Relaxed point defects in KZnGaP2 (I-4m2)

Each is one defect in a periodic cell, named by the atoms that it adds and removes. Nearby atoms may have rearranged, and its site needn't be the most stable one. Unless it was free, the lattice is the bulk crystal's, which may come from another functional.

P in place of one Zn atom (Ga12K12P25Zn11, charge +1), loosely relaxed in r2SCAN:
60
Lattice="7.9018 -7.9018 0 9.8772 1.9754 -7.0555 9.8772 1.9754 7.0555" pbc="T T T"
P 11.873 -0.021 -5.006
P 15.923 -3.952 -4.797
Zn 9.872 -0.025 -3.659
Ga 15.685 -6.048 -3.532
Zn 9.883 -3.95 -3.528
P 17.794 -3.935 -3.53
Ga 11.849 -1.982 -3.528
Ga 15.708 -1.869 -3.529
Zn 13.829 -0.001 -3.53
Ga 11.956 1.876 -3.534
Zn 13.811 -3.958 -3.387
Zn 21.754 -3.943 -3.386
P 17.777 -5.81 -2.262
P 17.783 -2.084 -2.238
P 9.878 -5.921 -2.069
P 5.929 -1.987 -2.08
P 13.812 -1.953 -2.05
P 9.872 -1.924 -2.108
P 17.791 1.911 -2.11
P 13.809 -5.96 -2.045
P 21.761 -1.945 -2.05
P 13.856 1.946 -2.049
K 7.911 -3.907 -0.069
K 23.727 -3.973 -0.018
K 11.837 -3.918 -0.016
K 3.938 -0.008 -0.031
K 7.878 0.022 0.012
K 11.866 0.019 0.029
K 15.793 -0.01 0.026
K 19.786 -0.016 0.012
K 15.763 -3.949 0.072
K 19.797 -3.942 0.069
P 5.9 -1.945 2.045
P 9.907 -1.941 2.046
P 17.75 1.952 2.043
P 13.756 -5.914 2.106
P 17.767 -5.912 2.076
P 13.83 -1.968 2.07
P 17.787 -1.975 2.068
P 21.791 -1.984 2.11
P 13.815 1.976 2.078
P 9.765 -5.923 2.235
Zn 7.912 -1.948 3.389
Zn 15.797 -5.928 3.527
Ga 21.717 -3.969 3.544
Ga 13.843 -3.932 3.535
Ga 17.782 -3.948 3.526
Ga 9.993 -3.832 3.523
Zn 15.808 -1.981 3.522
Zn 11.898 -1.929 3.525
Ga 5.929 0.004 3.523
Ga 9.895 0.017 3.516
Ga 13.829 0 3.526
Ga 17.764 -0.018 3.509
Zn 15.764 1.932 3.525
Zn 11.847 1.978 3.536
P 15.816 -3.96 4.977
P 11.86 -0.002 4.983
K 13.843 -1.96 7.025
K 9.878 1.936 6.982

P in place of one Zn atom (Ga12K12P25Zn11, charge +2, atomic moments summing to 0.6 μB), loosely relaxed in r2SCAN:
60
Lattice="7.9018 -7.9018 0 9.8772 1.9754 -7.0555 9.8772 1.9754 7.0555" pbc="T T T"
P 11.899 -0.02 -5.023
P 15.962 -3.951 -4.819
P 19.581 -3.949 -4.791
Zn 9.88 -0.008 -3.727
Ga 15.684 -6.049 -3.531
Ga 11.849 -5.944 -3.504
P 17.767 -3.967 -3.528
Zn 9.907 -3.921 -3.529
Ga 11.862 -1.97 -3.527
Ga 15.692 -1.87 -3.538
Zn 13.833 0.004 -3.53
Ga 11.955 1.862 -3.524
Ga 15.789 1.963 -3.532
Zn 13.831 -3.951 -3.328
Zn 21.736 -3.939 -3.325
P 17.784 -2.147 -2.272
P 17.777 -5.771 -2.237
P 9.872 -5.879 -2.073
P 5.929 -1.983 -2.084
P 9.869 -1.841 -2.122
P 17.776 1.851 -2.125
P 13.822 -5.962 -2.028
P 13.814 -1.928 -2.033
P 21.746 -1.916 -2.027
P 13.837 1.942 -2.031
K 7.912 -3.902 -0.104
K 3.937 -0.013 -0.056
K 23.723 -3.993 -0.029
K 11.841 -3.908 -0.031
K 7.859 0.016 0.026
K 11.868 0.03 0.048
K 19.796 -0.012 0.026
K 15.758 -3.963 0.102
K 19.804 -3.943 0.102
K 15.789 -0.013 0.055
P 5.894 -1.965 2.026
P 9.937 -1.96 2.023
P 17.746 1.966 2.025
P 13.696 -5.929 2.119
P 17.744 -5.928 2.075
P 13.854 -1.983 2.079
P 17.824 -1.981 2.071
P 21.869 -1.987 2.125
P 13.818 1.976 2.084
Zn 7.917 -1.967 3.325
Zn 15.774 -5.948 3.525
Ga 17.775 -3.953 3.527
Ga 13.832 -3.94 3.541
Ga 10.014 -3.814 3.524
Zn 15.821 -1.986 3.529
Zn 11.913 -1.914 3.527
Ga 9.888 0.007 3.511
Ga 13.829 0.001 3.528
Ga 17.763 -0.007 3.503
Zn 15.764 1.932 3.525
Zn 11.841 1.993 3.53
P 15.8 -3.983 4.98
P 11.846 0.025 4.976
K 13.855 -1.959 7.005
K 9.864 1.932 6.952

P in place of one Ga atom (Ga11K12P25Zn12, charge +2), relaxed in r2SCAN:
60
Lattice="7.9018 -7.9018 0 9.8772 1.9754 -7.0555 9.8772 1.9754 7.0555" pbc="T T T"
K 13.847 -1.957 -7.023
K 9.876 1.947 -6.971
P 15.816 -3.986 -4.987
P 11.86 0.04 -4.982
Ga 15.759 -5.968 -3.535
Zn 13.833 -3.956 -3.545
Zn 17.789 -3.963 -3.53
Zn 9.976 -3.884 -3.531
Ga 15.816 -1.988 -3.535
Ga 11.884 -1.94 -3.532
Zn 9.892 -0.019 -3.522
Zn 13.833 -0.01 -3.532
Zn 17.777 -0.003 -3.528
Ga 11.832 1.993 -3.524
Ga 15.767 1.951 -3.529
Ga 7.897 -1.999 -3.399
P 9.654 -5.938 -2.184
P 13.681 -5.951 -2.116
P 13.845 -2.001 -2.083
P 17.827 -1.986 -2.079
P 21.862 -1.985 -2.108
P 9.815 1.948 -2.076
P 13.801 1.958 -2.077
P 5.886 -1.991 -2.039
P 9.902 -2.004 -2.04
P 17.738 1.967 -2.036
K 15.776 -3.957 -0.096
K 19.791 -3.945 -0.094
K 11.871 0.003 -0.055
K 23.713 -3.986 0.011
K 11.855 -3.921 0.003
K 3.942 -0.009 0.034
K 7.868 0.002 -0.026
K 15.794 -0.017 -0.041
K 19.794 -0.003 -0.018
K 7.918 -3.913 0.085
P 13.851 -5.939 2.03
P 13.839 -1.933 2.03
P 21.739 -1.925 2.025
P 13.821 1.965 2.029
P 9.899 -5.853 2.076
P 5.937 -1.975 2.072
P 9.889 -1.814 2.1
P 17.783 1.856 2.102
P 17.788 -5.672 2.182
P 17.787 -2.167 2.188
Ga 13.842 -3.949 3.39
Ga 21.704 -3.943 3.386
Zn 15.74 -6.01 3.524
Zn 11.867 -5.944 3.515
Ga 9.916 -3.906 3.531
P 17.775 -3.931 3.531
Zn 11.867 -1.964 3.518
Zn 15.726 -1.912 3.531
Ga 13.815 0.007 3.525
Zn 11.907 1.908 3.523
Zn 15.781 1.948 3.518
Ga 9.866 0.017 3.67
P 16.015 -3.957 4.868
P 11.867 -0.011 5.019

K in place of one P atom (Ga12K13P23Zn12, charge +2), loosely relaxed in r2SCAN:
60
Lattice="7.9018 -7.9018 0 9.8772 1.9754 -7.0555 9.8772 1.9754 7.0555" pbc="T T T"
P 15.739 -3.899 -5.131
P 11.908 -0.049 -5.134
Zn 17.771 -4.105 -3.886
Zn 9.871 0.151 -3.889
Ga 15.826 -5.924 -3.824
Ga 11.842 1.97 -3.844
Ga 11.921 -5.898 -3.489
Zn 21.697 -3.971 -3.521
Zn 9.905 -3.854 -3.505
Zn 13.877 -3.948 -3.466
Ga 15.796 -2.054 -3.499
Ga 19.747 -2.053 -3.536
Ga 7.904 -1.897 -3.536
Ga 11.857 -1.9 -3.494
Zn 17.763 -0.103 -3.513
Zn 5.959 0.023 -3.509
Zn 13.793 -0.005 -3.478
Ga 15.742 1.938 -3.505
P 14.111 -5.928 -2.087
P 9.927 -5.831 -2.088
P 17.789 -2.354 -2.119
P 5.921 -1.964 -2.07
P 21.724 -1.977 -2.075
P 9.872 -1.592 -2.126
P 17.723 1.882 -2.1
P 13.539 1.98 -2.108
P 13.83 -1.969 -2.036
K 9.942 1.976 -1.082
K 7.889 -3.95 -0.058
K 23.716 -3.959 -0.067
K 11.836 -3.942 -0.055
K 3.942 0.012 -0.083
K 15.827 -0.009 -0.052
K 19.753 0.011 -0.069
K 15.595 -3.757 0.21
K 20.014 -3.701 0.223
K 7.661 -0.236 0.206
K 12.082 -0.217 0.222
P 9.92 -5.889 1.906
P 17.715 1.942 1.909
P 17.777 -5.925 2.042
P 13.785 -5.964 2.101
P 9.852 -2.034 2.088
P 13.839 -1.979 2.148
P 17.822 -1.917 2.097
P 13.869 2.006 2.104
P 5.88 -2.038 2.151
P 21.794 -1.917 2.165
Zn 15.794 -5.964 3.491
Ga 17.806 -3.92 3.496
Zn 11.835 -1.983 3.55
Ga 9.847 -0.031 3.481
Zn 11.86 2.015 3.486
Ga 13.829 -3.975 3.558
Zn 15.833 -1.962 3.558
Ga 13.821 0.018 3.557
P 11.792 0.061 4.944
P 15.85 -4.001 4.952
K 17.77 -5.923 6.932
K 13.83 -1.978 6.973

K in place of one P atom (Ga12K13P23Zn12, charge +4), loosely relaxed in r2SCAN:
60
Lattice="7.9018 -7.9018 0 9.8772 1.9754 -7.0555 9.8772 1.9754 7.0555" pbc="T T T"
P 15.746 -3.936 -5.057
P 11.937 -0.047 -5.064
Ga 15.503 -5.952 -3.97
Zn 17.808 -3.818 -3.997
Zn 9.881 -0.117 -3.964
Ga 12.114 1.963 -3.93
Zn 9.888 -3.874 -3.566
Zn 17.776 -0.081 -3.56
Ga 15.774 1.938 -3.564
Ga 11.884 -5.902 -3.541
Ga 7.844 -1.955 -3.471
Ga 19.817 -2.003 -3.482
Zn 13.821 -3.903 -3.353
Zn 21.768 -3.908 -3.448
Ga 15.769 -2.028 -3.411
Ga 11.885 -1.93 -3.407
Zn 5.881 -0.043 -3.428
Zn 13.85 -0.03 -3.379
P 14.114 -5.932 -2.08
P 9.935 -5.826 -2.12
P 17.806 -2.343 -2.109
P 9.853 -1.607 -2.101
P 17.721 1.891 -2.135
P 13.561 2.001 -2.089
P 5.894 -1.986 -2.018
P 21.758 -1.948 -2.026
P 13.832 -1.959 -1.933
K 17.735 -5.882 -1.312
K 23.709 -3.986 -0.163
K 7.931 -3.935 -0.13
K 3.954 0.018 -0.148
K 19.749 -0.006 -0.122
K 11.837 -3.932 -0.024
K 15.82 0.005 -0.025
K 20.006 -3.725 0.241
K 7.678 -0.243 0.241
K 15.609 -3.751 0.268
K 12.038 -0.165 0.252
P 9.962 -5.926 1.946
P 17.725 1.938 1.953
P 9.886 1.965 1.979
P 13.777 -5.963 2.086
P 9.869 -2.062 2.087
P 17.796 -1.901 2.087
P 13.88 1.992 2.105
P 5.863 -2.088 2.154
P 13.821 -1.976 2.153
P 21.815 -1.891 2.172
Zn 15.813 -5.951 3.45
Ga 17.797 -3.934 3.455
Ga 9.85 -0.029 3.456
Zn 11.847 2.014 3.471
Ga 13.849 -3.959 3.563
Zn 11.845 -1.96 3.576
Zn 15.803 -1.97 3.568
Ga 13.791 0.003 3.578
P 15.871 -4.001 4.941
P 11.769 0.079 4.957
K 17.776 -5.917 6.933
K 13.845 -1.99 6.973

K in place of one Zn atom (Ga12K13P24Zn11, charge -1), loosely relaxed in r2SCAN:
60
Lattice="7.9018 -7.9018 0 9.8772 1.9754 -7.0555 9.8772 1.9754 7.0555" pbc="T T T"
K 17.792 -5.915 -7.016
P 15.46 -3.951 -4.989
P 11.889 -0.081 -5.012
Zn 9.871 -0.172 -3.649
Ga 15.752 -5.997 -3.533
Ga 11.803 -2.038 -3.529
Ga 15.738 -1.903 -3.529
Zn 5.928 -0.001 -3.528
Zn 13.828 -0.001 -3.524
Ga 11.909 1.892 -3.538
Zn 13.691 -3.96 -3.444
K 17.788 -3.947 -3.417
P 9.822 -2.137 -2.102
P 5.92 -1.947 -2.081
P 13.759 -1.949 -2.054
P 17.778 -1.566 -2.071
P 9.883 1.548 -2.062
P 13.889 1.958 -2.064
P 17.834 2.141 -2.104
P 9.843 -6.005 -2.045
P 13.779 -5.945 -2.048
P 21.783 -1.938 -2.047
K 7.909 -3.956 0.041
K 11.878 -3.958 -0.008
K 15.797 -3.937 -0.019
K 19.771 -3.946 -0.018
K 23.682 -3.929 -0.012
K 3.987 -0.009 -0.01
K 7.915 -0.032 0.009
K 11.875 -0.03 0.012
K 15.788 0.041 0.009
K 19.757 0.032 0.006
P 17.86 -5.895 2.047
P 17.706 -2.013 2.041
P 9.917 -1.91 2.029
P 17.754 1.916 2.032
P 10.204 -5.93 2.065
P 13.969 -5.874 2.092
P 13.813 -1.976 2.076
P 21.588 -2.037 2.089
P 5.9 -1.91 2.051
P 13.855 1.965 2.081
Zn 7.92 -1.805 3.411
Zn 15.884 -5.83 3.522
Ga 17.778 -3.95 3.528
Ga 9.95 -3.859 3.515
Zn 19.676 -2.064 3.522
Zn 11.866 -1.956 3.527
Zn 15.789 -1.953 3.523
Ga 17.749 -0.053 3.493
Ga 13.826 -0.001 3.53
Ga 5.971 0.054 3.525
Ga 9.907 0.051 3.497
Zn 11.874 1.963 3.529
Zn 11.981 -5.907 3.609
Ga 21.684 -3.98 3.558
Ga 13.867 -3.923 3.553
P 15.83 -3.862 5.004
P 11.853 -0.013 4.979
K 13.807 -1.969 7.045

Zn in place of one P atom (Ga12K12P23Zn13, charge +1), relaxed in r2SCAN:
60
Lattice="7.9018 -7.9018 0 9.8772 1.9754 -7.0555 9.8772 1.9754 7.0555" pbc="T T T"
P 15.7 -3.976 -5.015
P 11.874 0.113 -4.866
Zn 17.729 -3.836 -3.873
Zn 9.78 -0.103 -3.864
Ga 15.708 -5.945 -3.473
Zn 9.854 -3.885 -3.539
Zn 13.782 -3.946 -3.465
Ga 15.76 -2.004 -3.513
Ga 19.799 -2.017 -3.503
Ga 11.865 -1.922 -3.48
Zn 5.862 0.015 -3.473
Zn 21.814 -3.968 -3.41
Zn 13.886 0.019 -3.398
Ga 12.072 1.985 -3.193
Zn 9.914 1.961 -2.205
P 9.803 -5.869 -2.11
P 17.776 -2.159 -2.103
P 5.931 -1.981 -2.067
P 9.856 -1.78 -2.098
P 17.92 1.92 -2.145
P 13.725 -5.919 -2.04
P 13.837 -1.979 -2.017
P 21.751 -1.948 -2.044
P 14.129 1.979 -1.957
K 7.882 -3.934 -0.06
K 19.777 -0.01 -0.057
K 11.805 -3.951 -0.001
K 23.741 -3.914 0.013
K 3.908 0.004 0.004
K 15.867 -0.041 -0.009
K 15.693 -3.91 0.066
K 19.882 -3.904 0.062
K 7.785 -0.068 0.061
K 11.971 -0.027 0.06
P 9.869 -2.046 2.049
P 9.86 1.972 1.967
P 17.64 1.974 2.015
P 13.792 -5.945 2.075
P 5.881 -2.02 2.093
P 13.82 -1.98 2.078
P 17.777 -1.95 2.055
P 21.72 -1.916 2.114
P 13.819 1.997 2.076
P 9.929 -6.03 2.18
Ga 9.924 -0.022 3.438
Zn 15.822 -5.941 3.461
Ga 13.832 -3.956 3.53
Ga 17.759 -3.943 3.468
Ga 21.671 -3.931 3.543
Zn 7.916 -2.048 3.49
Zn 11.852 -1.977 3.522
Zn 15.794 -1.975 3.524
Ga 6.039 -0.023 3.523
Ga 13.833 0.006 3.525
Ga 17.723 0.01 3.519
Zn 11.827 1.998 3.457
P 15.808 -3.981 4.94
P 11.876 0.041 4.929
K 13.813 -1.943 7.041
K 9.882 1.976 7.038

Zn in place of one P atom (Ga12K12P23Zn13, charge +3), relaxed in r2SCAN:
60
Lattice="7.9018 -7.9018 0 9.8772 1.9754 -7.0555 9.8772 1.9754 7.0555" pbc="T T T"
P 11.876 0.026 -4.966
P 15.787 -3.987 -4.948
Zn 17.803 -3.832 -3.74
Zn 9.86 -0.109 -3.749
Ga 15.602 -5.942 -3.621
Ga 12.05 1.981 -3.627
Ga 7.85 -1.982 -3.462
Ga 19.809 -1.967 -3.464
Zn 13.796 -3.923 -3.399
Zn 21.796 -3.923 -3.425
Ga 11.879 -1.958 -3.446
Ga 15.774 -1.994 -3.441
Zn 5.861 -0.026 -3.414
Zn 13.864 -0.021 -3.42
Zn 17.774 -5.924 -2.204
P 9.891 -5.863 -2.127
P 9.869 -1.792 -2.057
P 17.767 1.912 -2.136
P 13.854 -5.926 -2.018
P 17.794 -2.15 -2.05
P 5.892 -2.002 -2.032
P 13.829 -1.965 -1.975
P 21.764 -1.941 -2.035
P 13.805 1.98 -2.034
K 7.898 -3.955 -0.052
K 23.731 -3.946 -0.053
K 3.918 -0.001 -0.061
K 19.768 0.013 -0.057
K 11.833 -3.935 0.003
K 15.83 -0.003 0.003
K 15.717 -3.88 0.125
K 19.888 -3.849 0.114
K 7.781 -0.1 0.109
K 11.953 -0.063 0.123
P 9.876 1.976 1.968
P 9.924 -5.946 2.084
P 13.783 -5.948 2.07
P 5.873 -2.053 2.106
P 9.863 -2.04 2.066
P 13.834 -1.981 2.084
P 17.802 -1.91 2.072
P 21.795 -1.91 2.116
P 13.871 1.985 2.078
P 17.726 1.998 2.086
Ga 9.868 -0.017 3.443
Zn 15.813 -5.944 3.462
Ga 13.849 -3.949 3.53
Ga 17.789 -3.936 3.455
Ga 21.726 -3.938 3.498
Zn 7.902 -2.033 3.491
Zn 11.858 -1.968 3.523
Zn 15.804 -1.981 3.529
Zn 19.764 -1.926 3.49
Ga 5.941 -0.025 3.482
Ga 13.805 -0.012 3.532
Zn 11.838 1.992 3.46
P 15.849 -3.992 4.935
P 11.802 0.048 4.931
K 17.774 -5.922 6.971
K 13.833 -1.977 7.006

Zn in place of one P atom (Ga12K12P23Zn13, charge +2, atomic moments summing to 0.6 μB), relaxed in r2SCAN:
60
Lattice="7.9018 -7.9018 0 9.8772 1.9754 -7.0555 9.8772 1.9754 7.0555" pbc="T T T"
P 15.763 -4.012 -4.949
P 11.887 0.066 -4.93
Zn 17.804 -3.814 -3.822
Zn 9.829 -0.12 -3.814
Ga 15.636 -5.958 -3.483
Ga 15.77 -2.006 -3.474
Ga 11.875 -1.945 -3.471
Zn 13.788 -3.942 -3.422
Zn 21.809 -3.936 -3.432
Zn 5.855 -0.008 -3.428
Zn 13.876 0.001 -3.416
Ga 12.039 2 -3.445
Zn 17.779 -5.921 -2.241
P 9.827 -5.865 -2.12
P 17.79 -2.153 -2.08
P 9.86 -1.794 -2.085
P 17.837 1.92 -2.129
P 13.73 -5.924 -2.012
P 5.907 -1.997 -2.045
P 13.828 -1.969 -1.998
P 21.75 -1.942 -2.042
P 13.959 1.987 -2.004
K 7.893 -3.942 -0.05
K 19.774 -0.001 -0.053
K 11.82 -3.936 0.003
K 23.741 -3.935 -0.018
K 3.914 -0.005 -0.024
K 15.847 -0.016 -0.002
K 15.706 -3.899 0.092
K 19.885 -3.878 0.082
K 7.785 -0.079 0.082
K 11.962 -0.044 0.088
P 9.877 1.973 1.973
P 9.964 -5.964 2.099
P 13.806 -5.948 2.072
P 5.887 -2.043 2.101
P 9.87 -2.029 2.056
P 13.831 -1.982 2.08
P 17.792 -1.934 2.058
P 21.771 -1.918 2.108
P 13.851 1.984 2.079
P 17.679 1.993 2.071
Ga 9.892 -0.015 3.45
Zn 15.819 -5.94 3.467
Ga 13.839 -3.953 3.529
Ga 17.766 -3.94 3.461
Ga 21.684 -3.936 3.52
Zn 7.911 -2.037 3.494
Zn 11.857 -1.968 3.523
Zn 15.799 -1.98 3.527
Zn 19.749 -1.922 3.494
Ga 5.984 -0.024 3.507
Ga 13.816 -0.007 3.531
Zn 11.836 1.994 3.464
Ga 9.934 -3.956 3.559
Ga 17.721 -0.003 3.551
P 15.818 -3.984 4.943
P 11.835 0.044 4.936
K 17.78 -5.923 7.01
K 13.831 -1.967 7.028

Zn in place of one K atom (Ga12K11P24Zn13, charge +1), relaxed in r2SCAN:
60
Lattice="7.9018 -7.9018 0 9.8772 1.9754 -7.0555 9.8772 1.9754 7.0555" pbc="T T T"
P 15.801 -3.87 -4.959
P 11.851 0.016 -4.973
Zn 17.809 -3.912 -3.565
Ga 11.854 2.014 -3.567
Ga 11.865 -5.896 -3.547
Ga 15.834 -5.796 -3.482
Zn 13.83 -3.929 -3.5
Zn 21.714 -3.923 -3.509
Ga 11.865 -1.955 -3.506
Ga 15.789 -1.956 -3.462
Zn 17.803 -0.073 -3.526
Zn 9.936 0.017 -3.474
Zn 13.806 -0.01 -3.487
Ga 15.71 2.021 -3.534
P 13.854 -5.951 -2.084
P 9.923 -5.912 -2.076
P 17.8 -5.911 -2.075
P 5.974 -1.968 -2.144
P 9.869 -1.979 -2.08
P 21.766 -1.958 -2.082
P 13.819 1.981 -2.052
P 17.858 1.984 -2.143
P 13.819 -1.985 -2.021
P 17.8 -1.989 -2.038
K 7.928 -4.154 -0.01
K 15.813 -3.978 0.006
K 19.716 -3.989 -0.002
K 4.042 -3.86 0.003
K 11.861 -3.946 -0.001
K 23.485 -3.725 0.017
K 19.978 -0.215 -0.017
K 15.727 -0.078 -0.002
K 3.75 0.025 0.005
K 7.863 -0.039 -0.002
K 11.827 0.009 -0.005
Zn 18.235 2.437 -0.001
P 13.832 -1.975 2.023
P 13.824 2.01 2.038
P 9.901 -5.867 2.073
P 13.834 -5.92 2.082
P 17.804 -5.895 2.079
P 17.796 -1.972 2.053
P 5.949 -1.912 2.143
P 9.865 -1.936 2.082
P 21.76 -1.922 2.082
P 17.81 2.075 2.149
Zn 15.826 -5.882 3.478
Ga 9.902 -3.933 3.547
Ga 13.843 -3.936 3.512
Zn 11.88 -1.981 3.495
Zn 15.797 -2.008 3.487
Zn 19.787 -1.992 3.506
Ga 17.815 -0.088 3.536
Ga 9.998 0.035 3.487
Ga 13.84 -0.009 3.464
Zn 15.738 1.992 3.517
Ga 17.809 -3.946 3.569
Zn 11.895 1.999 3.564
P 15.806 -3.97 4.977
P 11.92 -0.018 4.96

Zn in place of one Ga atom (Ga11K12P24Zn13, charge -1), relaxed in r2SCAN:
60
Lattice="7.9018 -7.9018 0 9.8772 1.9754 -7.0555 9.8772 1.9754 7.0555" pbc="T T T"
P 15.808 -3.925 -4.983
P 11.856 -0.012 -4.984
Ga 11.865 -5.93 -3.481
Ga 15.824 -5.908 -3.53
Zn 13.832 -3.956 -3.525
Zn 17.779 -3.954 -3.531
Ga 11.832 -1.997 -3.532
Ga 15.793 -1.968 -3.529
Ga 19.731 -1.999 -3.533
Zn 5.939 0.009 -3.533
Zn 9.875 0.003 -3.534
Zn 13.828 -0.003 -3.531
Ga 11.86 1.965 -3.533
P 13.887 -5.923 -2.063
P 5.937 -1.975 -2.1
P 9.864 -1.974 -2.097
P 13.815 -1.976 -2.075
P 17.753 -1.98 -2.076
P 21.671 -1.982 -2.066
P 9.904 1.978 -2.075
P 13.84 1.973 -2.079
P 17.795 1.975 -2.102
P 9.944 -5.927 -2.048
K 7.901 -3.97 -0.064
K 11.863 -3.962 -0.004
K 23.702 -3.938 -0.005
K 3.962 0.004 -0.019
K 7.916 -0.007 -0.002
K 11.853 -0.008 0.013
K 15.808 0.013 0.013
K 19.744 0.011 -0.001
K 19.736 -3.953 0.057
K 15.824 -3.945 0.057
P 17.782 -1.908 2.041
P 9.881 1.911 2.037
P 9.874 -5.952 2.069
P 13.828 -5.908 2.089
P 5.926 -1.963 2.072
P 9.873 -2.035 2.058
P 13.829 -1.979 2.089
P 21.735 -1.99 2.09
P 13.832 1.988 2.091
P 17.788 2.036 2.056
Zn 11.85 -5.925 3.524
Zn 15.864 -5.87 3.519
Zn 17.779 -3.951 3.524
Zn 7.905 -1.98 3.522
Zn 11.845 -1.985 3.523
Zn 15.853 -2.026 3.519
Zn 19.702 -2.034 3.521
Ga 5.943 0.019 3.521
Ga 9.879 -0.016 3.467
Ga 13.828 0.001 3.523
Ga 17.777 0.013 3.473
Zn 11.802 2.024 3.523
Ga 13.811 -3.949 3.573
P 15.74 -3.953 5.004
P 11.846 -0.003 4.956
K 17.784 -5.905 6.993
K 13.823 -1.975 7.038

Ga in place of one Zn atom (Ga13K12P24Zn11, charge +1), relaxed in r2SCAN:
60
Lattice="7.9018 -7.9018 0 9.8772 1.9754 -7.0555 9.8772 1.9754 7.0555" pbc="T T T"
P 11.866 0.003 -5.004
P 15.852 -3.941 -4.94
Zn 9.873 0.01 -3.604
Ga 15.746 -5.984 -3.528
Ga 11.853 -5.928 -3.522
Zn 13.839 -3.957 -3.459
Ga 17.78 -3.951 -3.528
Zn 9.893 -3.937 -3.529
Zn 21.72 -3.95 -3.452
Ga 11.86 -1.968 -3.528
Ga 15.757 -1.921 -3.529
Zn 13.828 -0.004 -3.528
Ga 11.908 1.927 -3.527
P 13.834 -5.955 -2.052
P 9.885 -5.906 -2.072
P 17.788 -5.879 -2.116
P 5.938 -1.994 -2.076
P 13.831 -1.968 -2.054
P 17.786 -2.029 -2.117
P 21.739 -1.956 -2.051
P 9.884 -1.919 -2.095
P 17.788 1.911 -2.094
P 13.843 1.954 -2.052
K 7.907 -3.928 -0.05
K 15.785 -3.951 0.049
K 23.718 -3.961 -0.011
K 11.847 -3.935 -0.011
K 19.779 -3.946 0.047
K 3.943 -0.002 -0.022
K 7.891 0.01 0.005
K 11.859 0.015 0.018
K 15.801 -0.007 0.019
K 19.77 -0.005 0.007
P 5.906 -1.96 2.048
P 9.896 -1.964 2.046
P 17.753 1.983 2.048
P 9.826 -5.92 2.116
P 13.764 -5.916 2.09
P 17.754 -5.918 2.072
P 13.835 -1.968 2.075
P 17.798 -1.968 2.072
P 21.788 -1.969 2.091
P 13.811 1.988 2.075
Zn 15.786 -5.942 3.526
Ga 9.937 -3.891 3.526
Ga 13.829 -3.944 3.534
Ga 17.781 -3.949 3.529
Zn 7.904 -1.986 3.451
Zn 11.872 -1.952 3.524
Zn 15.81 -1.987 3.526
Ga 5.924 -0.003 3.525
Ga 9.883 0.003 3.521
Ga 13.83 0.003 3.529
Ga 17.776 0.001 3.52
Zn 15.778 1.948 3.527
Zn 11.843 1.982 3.532
P 15.81 -3.979 4.982
P 11.859 0.005 4.98
K 13.843 -1.969 7.034
K 9.877 1.956 7.004
